Relaxed point defects in Hf2CN (R-3m)

Each is one defect in a periodic cell, named by the atoms that it adds and removes. Nearby atoms may have rearranged, and its site needn't be the most stable one. Unless it was free, the lattice is the bulk crystal's, which may come from another functional.

One interstitial N atom (C16Hf32N17), relaxed in r2SCAN with the lattice free:
65
Lattice="-6.5269 -3.7683 -5.2919 0 -7.5366 5.2919 -6.5269 3.7683 5.2919" pbc="T T T"
C -6.546 -3.761 -5.259
Hf -8.156 -2.831 -3.858
N -8.156 -2.831 -1.389
Hf -6.538 -9.434 -1.279
Hf -6.402 -3.844 -1.303
Hf -4.886 -0.943 -1.32
Hf -1.63 -0.932 -1.279
C -8.156 -8.508 0.033
C -6.513 -5.667 0.001
C -4.879 -2.837 0.001
C -3.24 0.007 0.033
C -8.156 -2.831 0.052
Hf -6.506 -7.543 1.295
Hf -8.156 -4.741 1.318
Hf -4.872 -4.728 1.312
Hf -9.81 -1.877 1.318
Hf -6.503 -1.877 1.318
Hf -3.25 -1.905 1.295
N -6.349 -9.325 2.568
N -8.156 -6.577 2.648
N -9.785 -3.772 2.632
N -6.527 -3.772 2.632
N -1.63 -1.15 2.568
N -11.4 -0.958 2.648
N -8.156 -0.95 2.632
N -4.912 -0.958 2.648
N -4.871 -6.592 2.651
N -1.63 -6.6 2.662
N -3.257 -3.797 2.651
Hf -8.156 -8.342 3.989
Hf -3.248 -5.665 4.012
Hf -9.802 -5.633 3.987
Hf -6.511 -5.633 3.987
Hf -11.406 -2.856 3.987
Hf -4.907 -2.856 3.987
Hf -8.156 -2.831 3.987
Hf -1.63 -2.84 3.972
Hf -3.384 -0.076 3.989
Hf -9.76 -0.005 3.987
Hf -6.553 -0.005 3.987
Hf -4.9 2.825 3.972
C -9.791 -7.526 5.293
C -6.522 -7.526 5.293
C -11.409 -4.709 5.291
C -8.156 -4.712 5.287
C -4.904 -4.709 5.291
C -9.785 -1.891 5.287
C -6.528 -1.891 5.287
C -3.274 -1.899 5.293
C -8.156 0.925 5.291
C -4.908 0.931 5.293
Hf -11.412 -6.582 6.587
Hf -8.156 -6.575 6.604
Hf -4.901 -6.582 6.587
Hf -9.778 -3.767 6.596
Hf -6.535 -3.767 6.596
Hf -3.28 -3.775 6.587
Hf -8.156 -0.96 6.596
Hf -4.914 -0.959 6.604
Hf -6.536 1.863 6.587
N -9.77 -5.642 7.943
N -6.543 -5.642 7.943
N -3.437 -5.556 7.86
N -4.915 -2.823 7.943
N -6.529 -0.028 7.943
